Relaxed structures from a DFT study of the reaction Hf-O-H* + Hf(NMe2)4 → Hf-O-Hf(NMe2)3* + HNMe2 (next cycle's ligand exchange; following O-H* + HfCl4 → O-HfCl3* + HCl and then O-HfCl3* + H2O → O-HfCl2(OH)* + HCl and then O-HfCl2(OH)* + H2O → O-HfCl(OH)2* + HCl and then O-HfCl(OH)2* + H2O → O-Hf(OH)3* + HCl; the grafted Hf is bonded to one O and one OH of the surface) on α-cristobalite SiO2(101) with 4.9 single silanols per nm²

They can include metastable forms and reference structures, such as a clean host or a free molecule. Learned potentials proposed many of the starting structures, and made any amorphous part.

A slab (C6H35Hf2N3O67Si32), relaxed in r2SCAN+rVV10 with the first 40 atoms held:
145
Lattice="12.8567 0 0 -2.0524 12.6918 0 0 0 32.5" pbc="T T F"
H 7.08 2.814 6
H 3.353 5.987 6
H -0.375 9.16 6
H 8.755 12.333 6
H 1.73 0.184 6.474
H 10.859 3.357 6.474
H 7.132 6.53 6.474
H 3.405 9.703 6.474
O 5.86 1.102 7.332
O 2.133 4.275 7.332
O 11.262 7.448 7.332
O 7.535 10.621 7.332
Si 6.589 2.542 7.355
Si 2.862 5.715 7.355
Si -0.866 8.888 7.355
Si 8.264 12.061 7.355
Si 2.254 0.294 7.843
O 9.266 0.518 7.774
Si 11.383 3.467 7.843
O 5.539 3.691 7.774
Si 7.656 6.64 7.843
O 1.812 6.864 7.774
Si 3.929 9.813 7.843
O 10.942 10.037 7.774
O 0 2.816 7.898
O 9.129 5.989 7.898
O 5.402 9.162 7.898
O 1.675 12.335 7.898
Si 5.232 0.017 8.345
O 2.383 1.84 8.29
Si 1.505 3.19 8.345
O 11.512 5.013 8.29
Si 10.634 6.363 8.345
O 7.785 8.186 8.29
Si 6.907 9.536 8.345
O 4.058 11.358 8.29
O 7.806 2.577 8.414
O 4.078 5.75 8.414
O 0.351 8.923 8.414
O 9.48 12.096 8.414
Si 9.107 1.721 8.85
Si 1.646 8.062 8.847
O 10.408 2.676 8.865
Si 5.376 4.894 8.855
O 6.681 5.846 8.863
O 2.951 9.018 8.866
Si 10.782 11.238 8.852
O -0.774 12.195 8.864
O 5.238 0.672 9.823
O 1.559 3.835 9.818
O 10.641 6.998 9.831
O 6.927 10.152 9.837
O 8.937 1.137 10.35
O 1.411 7.457 10.323
O 5.178 4.333 10.356
O 10.602 10.671 10.354
O 0.116 2.141 11.202
O 1.808 11.65 11.229
Si 4.587 0.403 11.271
Si 0.888 3.565 11.251
O 9.215 5.356 11.293
Si 10.009 6.767 11.296
O 5.526 8.475 11.309
Si 6.307 9.885 11.3
O -0.152 4.754 11.575
O 5.283 11.101 11.641
O 3.558 1.574 11.677
O 9.015 7.983 11.664
Si 1.953 7.627 11.837
Si 9.446 1.364 11.871
Si 5.677 4.518 11.887
Si -1.732 10.87 11.875
O 3.419 6.981 11.981
O 10.913 0.747 12.123
O 7.146 3.878 12.075
O -0.266 10.234 12.083
O 9.543 2.925 12.247
O 2.093 9.189 12.217
O 5.787 6.064 12.332
Si 1.289 10.583 12.344
O -1.605 12.436 12.259
O 5.787 0.437 12.368
Si 12.465 1.117 12.356
O 2.031 3.58 12.392
Si 8.673 4.284 12.385
O 11.196 6.755 12.396
Si 4.919 7.436 12.411
O 7.477 9.948 12.412
Si -0.354 5.867 12.735
Si 5.069 12.294 12.692
O 8.397 0.569 12.826
Si 3.354 2.738 12.798
O 4.65 3.701 12.835
O 0.927 6.852 12.824
Si 8.817 9.12 12.808
O 10.088 10.117 12.853
O -0.17 1.827 13.81
O 5.011 8.158 13.839
O 1.598 11.217 13.789
O 8.782 4.89 13.885
O -0.651 5.115 14.15
H 0.734 1.796 14.157
H -0.436 4.175 14.193
H 9.659 5.121 14.211
O 4.705 11.63 14.174
O 3.003 2.127 14.253
O 8.676 8.493 14.292
H 5.105 10.781 14.432
H 7.874 7.993 14.474
H 4.017 5.462 14.672
H 4.473 7.819 14.668
H 3.694 1.702 14.804
H 2.365 6.057 14.915
H -0.753 7.599 15.086
H -0.151 9.251 15.141
Hf 2.739 11.522 15.349
C 3.32 5.882 15.412
O 4.851 0.76 15.788
C -0.368 8.375 15.758
H 5.845 6.425 15.917
N 3.842 7.123 15.973
O 3.817 10.076 16.019
H 3.173 5.107 16.179
H 5.384 1.358 16.313
H 0.354 5.861 16.383
H -1.195 8.626 16.441
N 0.81 7.932 16.468
C 5.127 6.87 16.623
H 0.51 10.67 16.714
O 1.468 10.67 16.678
Hf 2.664 8.665 16.87
H 5.565 7.803 16.988
C 0.601 6.645 17.11
H 5.033 6.18 17.474
H 1.509 6.322 17.639
H -0.21 6.687 17.853
H 4.909 9.569 18.525
N 3.076 8.584 18.852
C 4.325 9.138 19.342
H 1.309 7.698 19.564
H 4.946 8.373 19.832
C 2.263 8.075 19.934
H 4.146 9.936 20.078
H 2.765 7.257 20.472
H 2.046 8.862 20.671

A slab (C6H35Hf2N3O67Si32), relaxed in r2SCAN+rVV10 with the first 40 atoms held:
145
Lattice="12.8567 0 0 -2.0524 12.6918 0 0 0 32.5" pbc="T T F"
H 7.08 2.814 6
H 3.353 5.987 6
H -0.375 9.16 6
H 8.755 12.333 6
H 1.73 0.184 6.474
H 10.859 3.357 6.474
H 7.132 6.53 6.474
H 3.405 9.703 6.474
O 5.86 1.102 7.332
O 2.133 4.275 7.332
O 11.262 7.448 7.332
O 7.535 10.621 7.332
Si 6.589 2.542 7.355
Si 2.862 5.715 7.355
Si -0.866 8.888 7.355
Si 8.264 12.061 7.355
Si 2.254 0.294 7.843
O 9.266 0.518 7.774
Si 11.383 3.467 7.843
O 5.539 3.691 7.774
Si 7.656 6.64 7.843
O 1.812 6.864 7.774
Si 3.929 9.813 7.843
O 10.942 10.037 7.774
O 0 2.816 7.898
O 9.129 5.989 7.898
O 5.402 9.162 7.898
O 1.675 12.335 7.898
Si 5.232 0.017 8.345
O 2.383 1.84 8.29
Si 1.505 3.19 8.345
O 11.512 5.013 8.29
Si 10.634 6.363 8.345
O 7.785 8.186 8.29
Si 6.907 9.536 8.345
O 4.058 11.358 8.29
O 7.806 2.577 8.414
O 4.078 5.75 8.414
O 0.351 8.923 8.414
O 9.48 12.096 8.414
Si 5.377 4.893 8.849
Si 1.651 8.062 8.846
Si 9.106 1.719 8.858
O 10.408 2.676 8.864
O 6.681 5.846 8.865
O 2.95 9.021 8.865
Si 10.776 11.236 8.852
O -0.776 12.19 8.865
O 5.252 0.687 9.812
O 1.522 3.817 9.835
O 10.671 7.012 9.816
O 6.918 10.194 9.817
O 5.17 4.327 10.348
O 1.478 7.435 10.329
O 10.565 10.647 10.343
O 8.93 1.167 10.367
O 1.742 11.737 11.21
Si 4.607 0.448 11.267
O 0.124 2.173 11.321
Si 0.9 3.593 11.306
O 9.239 5.363 11.273
Si 10.028 6.777 11.268
O 5.504 8.537 11.255
Si 6.284 9.96 11.28
O 3.612 1.66 11.65
O -0.113 4.81 11.647
O 9.007 7.977 11.604
O 5.277 11.16 11.65
Si 1.992 7.692 11.84
Si 9.423 1.364 11.901
Si 5.701 4.537 11.861
Si 11.09 10.841 11.863
O 7.168 3.894 12.042
O -0.29 10.211 12.03
O 10.894 0.743 12.122
O 3.455 7.068 12.124
O 2.111 9.273 12.117
O 5.853 6.102 12.238
O -1.642 12.403 12.239
O 9.543 2.929 12.301
Si 1.246 10.63 12.283
O 5.781 0.445 12.372
Si 12.442 1.091 12.408
O 2.077 3.634 12.416
Si 8.697 4.297 12.369
O 11.211 6.808 12.369
Si 5.007 7.474 12.375
O 7.483 9.977 12.363
Si 3.398 2.779 12.805
Si -0.324 5.964 12.766
Si 8.778 9.098 12.753
Si 5.052 12.289 12.8
O 8.377 0.595 12.861
O 4.67 3.79 12.861
O 0.964 6.947 12.853
O 10.083 10.049 12.857
O 5.295 8.073 13.847
O 1.517 11.21 13.762
O -0.234 1.678 13.91
O 8.925 4.91 13.864
H 8.724 5.842 14.01
H 0.672 1.792 14.223
O 8.482 8.347 14.171
O 4.725 11.614 14.219
O 3.079 2.142 14.254
O -0.524 5.339 14.252
H 4.576 8.592 14.317
H 11.534 4.815 14.375
H 7.538 8.345 14.386
H 3.678 1.506 14.711
H 2.923 6.429 14.708
H 0.121 9.329 14.8
H -1.027 7.989 14.91
Hf 2.966 11.231 15.057
O 3.369 9.229 15.159
H 4.728 5.096 15.428
C -0.463 8.724 15.496
O 4.642 0.409 15.727
H 2.478 4.255 15.685
N 3.011 6.318 15.719
H 1.115 5.392 15.773
H 5.072 6.8 15.775
C 4.418 5.966 16.014
H -1.193 9.386 15.982
C 2.127 5.199 16.114
H 5.086 0.984 16.351
N 0.396 8.077 16.474
Hf 2.382 8.379 16.637
H -0.877 6.424 16.796
O 2.258 10.53 16.939
H 4.492 5.733 17.075
H 2.144 5.113 17.203
C -0.365 7.217 17.357
H 1.703 11.054 17.517
H 4.927 9.074 17.637
H -1.129 7.784 17.908
H 0.282 6.734 18.095
N 3.32 7.93 18.382
C 4.655 8.484 18.52
H 5.416 7.697 18.632
H 1.944 6.733 19.424
H 4.732 9.147 19.393
C 2.957 7.126 19.524
H 3.636 6.269 19.652
H 2.995 7.707 20.457

A slab (C6H35Hf2N3O67Si32), relaxed in r2SCAN+rVV10 with the first 40 atoms held:
145
Lattice="12.8567 0 0 -2.0524 12.6918 0 0 0 32.5" pbc="T T F"
H 7.08 2.814 6
H 3.353 5.987 6
H -0.375 9.16 6
H 8.755 12.333 6
H 1.73 0.184 6.474
H 10.859 3.357 6.474
H 7.132 6.53 6.474
H 3.405 9.703 6.474
O 5.86 1.102 7.332
O 2.133 4.275 7.332
O 11.262 7.448 7.332
O 7.535 10.621 7.332
Si 6.589 2.542 7.355
Si 2.862 5.715 7.355
Si -0.866 8.888 7.355
Si 8.264 12.061 7.355
Si 2.254 0.294 7.843
O 9.266 0.518 7.774
Si 11.383 3.467 7.843
O 5.539 3.691 7.774
Si 7.656 6.64 7.843
O 1.812 6.864 7.774
Si 3.929 9.813 7.843
O 10.942 10.037 7.774
O 0 2.816 7.898
O 9.129 5.989 7.898
O 5.402 9.162 7.898
O 1.675 12.335 7.898
Si 5.232 0.017 8.345
O 2.383 1.84 8.29
Si 1.505 3.19 8.345
O 11.512 5.013 8.29
Si 10.634 6.363 8.345
O 7.785 8.186 8.29
Si 6.907 9.536 8.345
O 4.058 11.358 8.29
O 7.806 2.577 8.414
O 4.078 5.75 8.414
O 0.351 8.923 8.414
O 9.48 12.096 8.414
Si 9.107 1.72 8.85
Si 1.647 8.062 8.847
O 10.408 2.676 8.865
Si 5.376 4.894 8.855
O 6.682 5.846 8.863
O 2.951 9.018 8.866
Si 10.782 11.238 8.852
O -0.774 12.195 8.864
O 5.238 0.672 9.823
O 1.558 3.835 9.818
O 10.642 6.997 9.831
O 6.928 10.153 9.837
O 8.938 1.137 10.35
O 1.412 7.458 10.324
O 5.177 4.332 10.355
O 10.602 10.67 10.353
O 0.118 2.14 11.203
O 1.81 11.648 11.229
Si 4.588 0.401 11.271
Si 0.889 3.564 11.252
O 9.219 5.354 11.295
Si 10.011 6.766 11.297
O 5.529 8.473 11.307
Si 6.308 9.884 11.3
O -0.152 4.752 11.578
O 5.282 11.098 11.643
O 3.558 1.571 11.679
O 9.017 7.981 11.665
Si 1.955 7.626 11.837
Si 9.448 1.363 11.871
Si 5.678 4.516 11.886
Si -1.731 10.869 11.874
O 3.422 6.981 11.98
O 10.915 0.745 12.122
O 7.148 3.876 12.072
O -0.265 10.231 12.08
O 9.544 2.923 12.25
O 2.095 9.189 12.219
O 5.788 6.061 12.331
Si 1.289 10.582 12.343
O -1.604 12.433 12.259
O 5.789 0.436 12.368
Si 12.467 1.115 12.356
O 2.034 3.58 12.391
Si 8.674 4.283 12.386
O 11.199 6.754 12.397
Si 4.922 7.435 12.409
O 7.479 9.948 12.411
Si -0.352 5.867 12.737
Si 5.07 12.293 12.692
O 8.398 0.567 12.826
Si 3.355 2.737 12.798
O 4.652 3.698 12.834
O 0.929 6.851 12.824
Si 8.818 9.12 12.808
O 10.089 10.115 12.853
O -0.168 1.824 13.811
O 5.016 8.158 13.837
O 1.596 11.216 13.789
O 8.779 4.889 13.886
H 0.736 1.793 14.157
H -0.434 4.177 14.197
O -0.648 5.118 14.153
H 9.655 5.122 14.212
O 4.705 11.631 14.175
O 3.002 2.127 14.253
O 8.674 8.493 14.293
H 5.105 10.783 14.437
H 7.868 8 14.473
H 4.018 5.467 14.656
H 4.48 7.818 14.665
H 3.69 1.698 14.805
H 2.367 6.056 14.923
H -0.75 7.571 15.12
H -0.15 9.224 15.157
Hf 2.738 11.517 15.347
C 3.329 5.88 15.407
O 4.843 0.752 15.794
C -0.36 8.353 15.782
H 5.855 6.415 15.9
N 3.854 7.117 15.972
O 3.823 10.072 16.015
H 3.193 5.098 16.17
H 5.373 1.351 16.32
H 0.377 5.843 16.409
N 0.825 7.916 16.484
H -1.18 8.608 16.472
C 5.143 6.861 16.612
H 0.514 10.654 16.715
O 1.473 10.657 16.677
Hf 2.679 8.658 16.872
H 5.586 7.793 16.975
C 0.628 6.63 17.131
H 5.053 6.171 17.463
H 1.542 6.312 17.652
H -0.176 6.67 17.881
H 4.928 9.583 18.494
N 3.11 8.58 18.85
C 4.363 9.143 19.32
H 1.364 7.676 19.591
H 4.999 8.381 19.793
C 2.323 8.056 19.945
H 4.191 9.936 20.062
H 2.842 7.238 20.465
H 2.116 8.835 20.692

A slab (C6H35Hf2N3O67Si32), relaxed in r2SCAN+rVV10 with the first 40 atoms held:
145
Lattice="12.8567 0 0 -2.0524 12.6918 0 0 0 32.5" pbc="T T F"
H 7.08 2.814 6
H 3.353 5.987 6
H -0.375 9.16 6
H 8.755 12.333 6
H 1.73 0.184 6.474
H 10.859 3.357 6.474
H 7.132 6.53 6.474
H 3.405 9.703 6.474
O 5.86 1.102 7.332
O 2.133 4.275 7.332
O 11.262 7.448 7.332
O 7.535 10.621 7.332
Si 6.589 2.542 7.355
Si 2.862 5.715 7.355
Si -0.866 8.888 7.355
Si 8.264 12.061 7.355
Si 2.254 0.294 7.843
O 9.266 0.518 7.774
Si 11.383 3.467 7.843
O 5.539 3.691 7.774
Si 7.656 6.64 7.843
O 1.812 6.864 7.774
Si 3.929 9.813 7.843
O 10.942 10.037 7.774
O 0 2.816 7.898
O 9.129 5.989 7.898
O 5.402 9.162 7.898
O 1.675 12.335 7.898
Si 5.232 0.017 8.345
O 2.383 1.84 8.29
Si 1.505 3.19 8.345
O 11.512 5.013 8.29
Si 10.634 6.363 8.345
O 7.785 8.186 8.29
Si 6.907 9.536 8.345
O 4.058 11.358 8.29
O 7.806 2.577 8.414
O 4.078 5.75 8.414
O 0.351 8.923 8.414
O 9.48 12.096 8.414
Si 9.109 1.721 8.849
O 10.407 2.678 8.864
Si 5.375 4.889 8.85
O 6.677 5.847 8.864
Si 1.651 8.062 8.851
O 2.951 9.022 8.864
Si 10.78 11.238 8.852
O -0.774 12.193 8.864
O 5.246 0.678 9.818
O 1.539 3.845 9.816
O 10.639 7.007 9.827
O 6.907 10.172 9.831
O 5.173 4.276 10.329
O 1.468 7.457 10.337
O 10.58 10.666 10.348
O 8.953 1.139 10.351
O 0.105 2.187 11.241
O 1.767 11.706 11.228
Si 4.573 0.444 11.263
Si 0.884 3.608 11.265
O 9.191 5.397 11.297
Si 9.997 6.8 11.292
O 5.475 8.542 11.32
Si 6.286 9.936 11.298
O 3.565 1.639 11.64
O -0.137 4.812 11.6
O 9.004 8.024 11.642
O 5.279 11.159 11.667
Si 5.689 4.494 11.848
Si 9.463 1.4 11.867
Si 1.971 7.68 11.861
Si -1.75 10.878 11.866
O 7.154 3.85 12.054
O 3.434 7.048 12.106
O -0.286 10.232 12.058
O 10.917 0.768 12.151
O 9.575 2.966 12.209
O 5.835 6.065 12.169
O 2.1 9.254 12.186
O -1.607 12.447 12.225
Si 1.256 10.626 12.333
O 5.768 0.479 12.369
Si 12.475 1.132 12.376
O 2.042 3.637 12.39
Si 8.671 4.299 12.372
O 11.181 6.799 12.394
Si 4.985 7.416 12.394
O 7.461 9.989 12.402
Si -0.357 5.934 12.749
Si 5.063 12.371 12.701
O 8.388 0.646 12.83
Si 3.354 2.775 12.789
O 4.651 3.745 12.838
O 0.915 6.934 12.838
Si 8.794 9.147 12.798
O 10.069 10.137 12.859
O -0.132 1.794 13.844
O 1.535 11.251 13.783
O 8.755 4.883 13.881
O 5.318 7.908 13.892
H 0.783 1.77 14.163
O 2.99 2.127 14.221
O -0.665 5.221 14.179
H 9.62 5.151 14.211
O 4.748 11.716 14.209
H -0.357 4.316 14.297
O 8.598 8.502 14.268
H 7.757 8.051 14.413
H 4.717 8.531 14.376
H 5.159 10.852 14.381
H 3.633 1.564 14.712
O 3.854 9.568 15.273
Hf 2.77 11.314 15.315
O 4.724 0.591 15.643
H 1.847 5.882 15.579
H 0.721 9.713 15.895
H 5.274 1.208 16.128
H 3.473 6.208 16.198
O 1.428 10.152 16.377
C 2.418 6.127 16.486
H -0.069 7.098 16.513
H 6.33 9.095 16.486
H 6.845 7.46 16.902
Hf 3.282 8.904 17.027
H 5.489 11.093 17.003
N 1.947 7.363 17.096
H 2.331 5.275 17.177
C 6.342 8.358 17.292
C 0.538 7.296 17.409
N 3.447 11.036 17.566
H 4.861 12.621 17.644
N 4.996 8.046 17.735
C 4.816 11.526 17.745
H 0.195 8.232 17.857
H 0.322 6.486 18.122
H 6.967 8.754 18.105
H 5.487 6.052 18.244
H 4.64 0.053 18.486
H 1.556 11.31 18.451
C 2.582 11.651 18.574
C 5.013 6.944 18.681
H 5.214 11.273 18.736
H 3.998 6.674 18.978
H 5.577 7.199 19.59
H 2.921 11.403 19.589
